Relaxed point defects in TeSr12Al14O32 (I-4)

Each is one defect in a periodic cell, named by the atoms that it adds and removes. Nearby atoms may have rearranged, and its site needn't be the most stable one. Unless it was free, the lattice is the bulk crystal's, which may come from another functional.

Be in place of one Al atom (Al13BeO32Sr12Te, charge +1), loosely relaxed in r2SCAN:
59
Lattice="6.16 6.16 -6.2343 6.16 6.16 6.2343 6.16 -6.16 -6.2343" pbc="T T T"
O 9.665 0.382 -9.639
Sr 12.303 0.175 -9.493
O 8.926 -1.999 -8.222
Al 9.378 -0.264 -8.004
Al 7.646 -3.09 -7.719
Sr 13.653 3.077 -7.639
O 11.008 -0.413 -7.325
O 15.826 4.336 -7.279
O 8.319 0.714 -7.055
O 6.646 -2.45 -6.419
O 9.919 5.646 -5.98
Sr 12.397 6.296 -5.916
O 13.185 3.96 -5.353
O 8.072 3.472 -5.28
O 11.868 1.34 -5.192
Al 6.427 2.955 -4.869
Al 5.956 -2.784 -4.779
Sr 9.263 1.342 -4.8
Sr 15.535 4.405 -4.7
Al 9.274 4.617 -4.688
Al 15.353 7.708 -4.663
Al 12.153 2.931 -4.417
O 5.529 -1.146 -4.199
O 6.715 1.336 -4.171
O 10.529 3.539 -4.067
O 5.499 3.99 -3.829
O 6.998 -3.647 -3.691
O 8.716 5.722 -3.422
Al 6.11 0.085 -3.079
O 12.791 2.555 -2.806
O 9.94 0.716 -2.55
O 7.337 -0.522 -1.953
O 4.858 0.741 -1.982
O 9.741 7.909 -2.014
Al 9.066 6.285 -1.776
Sr 13.979 9.235 -1.693
Al 10.805 9.253 -1.587
Sr 10.599 2.879 -1.484
Al 9.013 -0.211 -1.427
Al 3.334 0.092 -1.359
Sr 5.111 3.231 -1.431
O 7.466 6.647 -1.084
O 2.229 1.518 -0.817
O 10.019 5.219 -0.812
Te 0.53 0.368 -0.17
Sr 12.195 6.221 -0.16
O 11.83 8.778 -0.22
Al 6.169 6.149 -0.001
O 8.816 0.51 0.189
O 5.338 2.34 0.806
O 6.601 4.78 0.997
O 10.508 2.657 1.161
Sr 9.094 4.716 1.456
Sr 3.167 1.816 1.712
Be 6.302 3.223 1.726
O 7.844 2.563 2.019
Sr 6.061 5.99 3.101
O 5.679 3.553 3.315
O 8.603 5.306 3.746

Be in place of one Al atom (Al13BeO32Sr12Te, charge -1), loosely relaxed in r2SCAN:
59
Lattice="6.16 6.16 -6.2343 6.16 6.16 6.2343 6.16 -6.16 -6.2343" pbc="T T T"
O 13.063 2.373 -9.937
O 9.752 0.474 -9.645
Sr 12.317 -0.001 -9.458
O 8.767 -1.786 -8.349
Al 9.382 -0.16 -8.025
Al 7.725 -3.089 -7.766
Sr 13.622 3.116 -7.743
Sr 7.817 3.286 -7.696
O 10.985 -0.459 -7.284
O 15.733 4.311 -7.313
O 8.383 0.867 -7.058
O 6.731 -2.532 -6.403
Sr 12.319 6.164 -6.161
O 9.793 5.586 -6.062
O 13.187 3.936 -5.411
O 11.861 1.334 -5.185
O 8.01 3.414 -5.156
Al 5.959 -2.815 -4.784
Al 6.357 2.817 -4.787
Sr 15.604 4.504 -4.773
Sr 9.201 1.301 -4.729
Al 9.234 4.594 -4.7
Al 12.162 2.936 -4.442
O 5.601 -1.197 -4.172
O 6.716 1.2 -4.172
O 10.537 3.551 -4.119
O 5.404 3.783 -3.71
O 8.725 5.689 -3.412
Be 6.159 -0.001 -3.118
O 12.792 2.564 -2.823
O 9.942 0.75 -2.532
O 7.357 -0.559 -2.065
O 4.962 0.557 -2.061
O 9.712 7.942 -2.113
Al 9.096 6.317 -1.792
Al 8.974 -0.198 -1.451
Sr 10.658 2.87 -1.46
Sr 4.855 3.044 -1.51
Al 10.754 9.248 -1.534
Al 3.345 0.197 -1.447
O 2.747 1.85 -1.077
O 7.494 6.622 -1.049
O 10.088 5.284 -0.823
O 11.751 8.691 -0.174
Sr 12.317 6.159 -0.076
Te 12.317 0.003 0.001
Al 6.16 6.16 -0.001
O 8.689 0.575 0.168
O 5.285 2.229 0.825
O 6.623 4.828 1.05
O 10.467 2.747 1.079
Al 9.244 1.567 1.533
Sr 2.868 1.659 1.462
Sr 9.275 4.857 1.511
Al 6.316 3.226 1.791
O 7.941 2.61 2.114
Sr 6.159 6.159 3.223
O 5.686 3.597 3.41
O 8.534 5.408 3.71
